Relaxed structures: I4/m Zr5Te4(110) on P63mc GaN(11-20)

3 cells of Zr5Te4(110) on 3 of GaN(11-20), with [1-1-1] along [1-101]; the film is strained by +1.1% and −4.5% in the plane and +1.5% along its normal. The learned potential PET-MAD placed the film on the substrate, for up to three pairs of terminations. DFT then relaxed up to 6 Å on each side of the interface, with the rest of the substrate held and the rest of the film rigid, and the same atoms of each slab alone.

The interface (72 Ga, 72 N, 24 Te and 30 Zr atoms), relaxed in r2SCAN+rVV10:
198
Lattice="5.1828 5.512 0 -10.3655 5.512 0 0 0 46.08" pbc="T T F"
N -4.525 4.575 6.732
N 0.658 4.575 6.732
N -7.115 6.446 6.732
N -1.933 6.446 6.732
N 3.25 6.446 6.732
N -4.525 10.087 6.732
Ga -0.126 0.725 6.96
Ga -7.901 4.783 6.958
Ga -2.718 4.783 6.958
Ga 2.465 4.783 6.958
Ga -5.309 6.237 6.96
Ga -0.126 6.237 6.96
N 0.642 1.835 8.319
Ga -2.591 1.857 8.28
Ga -5.184 3.653 8.28
N -1.95 3.675 8.319
Ga -0.001 3.653 8.28
N 3.233 3.675 8.319
N -4.54 7.347 8.319
N 0.642 7.347 8.319
Ga -7.774 7.369 8.28
Ga -2.591 7.369 8.28
Ga -5.184 9.165 8.28
N -1.95 9.187 8.319
Ga -0.005 0.911 9.936
Ga -7.779 4.6 9.936
N -4.551 4.583 9.908
Ga -2.597 4.6 9.936
N 0.632 4.583 9.908
Ga 2.586 4.6 9.936
N -7.143 6.439 9.908
Ga -5.188 6.424 9.936
N -1.96 6.439 9.908
Ga -0.005 6.424 9.936
N 3.223 6.439 9.908
N -4.551 10.095 9.908
Ga -2.592 1.837 11.503
N 0.639 1.837 11.503
Ga -5.183 3.675 11.503
N -1.953 3.675 11.503
Ga 0 3.675 11.503
N 3.23 3.675 11.503
Ga -7.774 7.349 11.503
N -4.544 7.349 11.503
Ga -2.592 7.349 11.503
N 0.639 7.349 11.503
Ga -5.183 9.187 11.503
N -1.953 9.187 11.503
Ga 0 0.919 13.094
Ga -7.774 4.593 13.094
N -4.544 4.593 13.094
Ga -2.592 4.593 13.094
N 0.639 4.593 13.094
Ga 2.591 4.593 13.094
N -7.135 6.431 13.094
Ga -5.183 6.431 13.094
N -1.953 6.431 13.094
Ga 0 6.431 13.094
N 3.23 6.431 13.094
N -4.544 10.105 13.094
Ga -2.592 1.837 14.685
N 0.639 1.837 14.685
Ga -5.183 3.675 14.685
N -1.953 3.675 14.685
Ga 0 3.675 14.685
N 3.23 3.675 14.685
Ga -7.774 7.349 14.685
N -4.544 7.349 14.685
Ga -2.592 7.349 14.685
N 0.639 7.349 14.685
Ga -5.183 9.187 14.685
N -1.953 9.187 14.685
Ga 0 0.919 16.276
Ga -7.774 4.593 16.276
N -4.544 4.593 16.276
Ga -2.592 4.593 16.276
N 0.639 4.593 16.276
Ga 2.591 4.593 16.276
N -7.135 6.431 16.276
Ga -5.183 6.431 16.276
N -1.953 6.431 16.276
Ga 0 6.431 16.276
N 3.23 6.431 16.276
N -4.544 10.105 16.276
Ga -2.592 1.837 17.868
N 0.639 1.837 17.868
Ga -5.183 3.675 17.868
N -1.953 3.675 17.868
Ga 0 3.675 17.868
N 3.23 3.675 17.868
Ga -7.774 7.349 17.868
N -4.544 7.349 17.868
Ga -2.592 7.349 17.868
N 0.639 7.349 17.868
Ga -5.183 9.187 17.868
N -1.953 9.187 17.868
N -1.947 6.427 19.436
N 3.229 6.422 19.445
N -4.54 10.102 19.442
Ga -0.002 0.914 19.452
Ga -7.775 4.588 19.467
N -4.549 4.59 19.469
Ga -2.595 4.592 19.454
N 0.638 4.602 19.455
Ga 2.59 4.59 19.459
N -7.136 6.421 19.46
Ga -5.188 6.426 19.458
Ga 0.004 6.435 19.456
Ga -2.587 1.841 21.034
N 0.64 1.848 21.017
N -1.963 3.671 21.02
Ga -0.01 3.674 21.034
N 3.23 3.66 21.039
Ga -7.779 7.346 21.041
N -4.544 7.333 21.042
Ga -2.6 7.341 21.002
N 0.64 7.358 21.049
Ga -5.185 9.175 21.024
Ga -5.19 3.679 21.062
N -1.956 9.187 21.079
N -1.908 6.33 22.538
N -4.535 10.151 22.549
Ga -0.002 0.931 22.629
N 0.648 4.583 22.647
Ga 2.597 4.61 22.634
Ga 0.027 6.394 22.621
N 3.224 6.415 22.592
Ga -2.598 4.494 22.686
Ga -7.803 4.623 22.678
N -4.566 4.605 22.703
N -7.11 6.445 22.68
Ga -5.17 6.468 22.7
Ga -2.601 7.341 23.925
Ga -0.12 3.51 24.092
Ga -7.841 7.548 24.089
N -4.428 7.486 24.133
Ga -5.161 9.259 24.143
N 0.683 1.811 24.178
N -1.963 3.535 24.164
Ga -5.319 3.623 24.163
N 3.272 3.78 24.227
N 0.552 7.36 24.232
Ga -2.558 1.724 24.28
N -2.043 9.161 24.297
Zr 3.716 5.019 26.21
Zr -3.354 8.793 26.192
Zr 0.554 6.832 26.271
Te -2.335 5.981 26.487
Te 0.974 4.059 26.661
Te -6.032 7.599 26.727
Te -5.626 3.973 27.202
Te -9.208 5.832 27.278
Te -2.167 2.206 27.418
Zr -4.432 6.216 28.692
Zr 2.369 2.552 28.786
Zr -1.007 4.464 28.758
Zr 1.855 5.532 29.131
Zr -1.67 7.419 29.057
Zr -5.146 9.212 29.105
Zr -0.526 1.137 29.538
Zr -4.056 3.022 29.511
Zr -7.493 4.8 29.454
Te -2.817 5.236 30.922
Te -6.256 7.026 30.909
Te 0.628 3.397 30.957
Te -2.572 1.547 31.667
Te -6.028 3.385 31.667
Zr 3.325 4.244 31.652
Te -9.483 5.222 31.667
Zr -0.13 6.081 31.652
Zr -3.585 7.918 31.652
Te 2.742 3.121 34.295
Te -0.713 4.958 34.295
Zr 2.023 5.937 34.309
Te -4.168 6.796 34.295
Zr -1.432 7.774 34.309
Zr -4.887 9.612 34.309
Te -0.488 1.281 35.058
Te -3.944 3.119 35.058
Te -7.399 4.956 35.058
Zr 0.732 3.517 36.442
Zr -2.723 5.354 36.442
Zr -6.178 7.191 36.442
Zr 3.54 4.628 36.819
Zr 0.085 6.466 36.819
Zr -3.371 8.303 36.819
Zr -2.28 2.071 37.274
Zr -5.735 3.908 37.274
Zr -9.191 5.746 37.274
Te -1.07 4.297 38.676
Te -4.525 6.134 38.676
Te -7.98 7.972 38.676
Zr 1.627 5.199 39.118
Zr -1.828 7.037 39.118
Zr -5.284 8.874 39.118
Te -0.843 0.613 39.421
Te -4.298 2.451 39.421
Te -7.753 4.288 39.421

The strained slab of I4/m Zr5Te4(110) alone (24 Te and 30 Zr atoms), relaxed in r2SCAN+rVV10:
54
Lattice="5.1828 5.512 0 -10.3655 5.512 0 0 0 25.92" pbc="T T F"
Te 0.967 4.004 6.536
Te -2.488 5.841 6.536
Te -5.943 7.678 6.536
Zr 3.693 4.938 6.804
Zr 0.238 6.775 6.804
Zr -3.217 8.612 6.804
Te -2.254 2.145 7.253
Te -5.71 3.982 7.253
Te -9.165 5.82 7.253
Zr -1.07 4.339 8.668
Zr -4.525 6.176 8.668
Zr -7.98 8.013 8.668
Zr 1.783 5.51 9.114
Zr -1.672 7.347 9.114
Zr -5.127 9.184 9.114
Zr -0.582 1.127 9.477
Zr -4.037 2.964 9.477
Zr -7.492 4.802 9.477
Te 0.621 3.343 10.879
Te -2.834 5.181 10.879
Te -6.289 7.018 10.879
Te -2.591 1.516 11.645
Te -6.047 3.353 11.645
Zr 3.306 4.212 11.63
Te -9.502 5.19 11.645
Zr -0.149 6.05 11.63
Zr -3.604 7.887 11.63
Te 2.723 3.089 14.273
Te -0.732 4.927 14.273
Zr 2.004 5.905 14.287
Te -4.187 6.764 14.273
Zr -1.451 7.743 14.287
Zr -4.906 9.58 14.287
Te -0.507 1.25 15.036
Te -3.963 3.087 15.036
Te -7.418 4.925 15.036
Zr 0.713 3.485 16.42
Zr -2.742 5.322 16.42
Zr -6.197 7.16 16.42
Zr 3.521 4.597 16.797
Zr 0.066 6.434 16.797
Zr -3.39 8.271 16.797
Zr -2.299 2.039 17.252
Zr -5.754 3.877 17.252
Zr -9.21 5.714 17.252
Te -1.089 4.265 18.654
Te -4.544 6.103 18.654
Te -7.999 7.94 18.654
Zr 1.608 5.168 19.096
Zr -1.847 7.005 19.096
Zr -5.303 8.843 19.096
Te -0.862 0.582 19.398
Te -4.317 2.419 19.398
Te -7.772 4.256 19.398
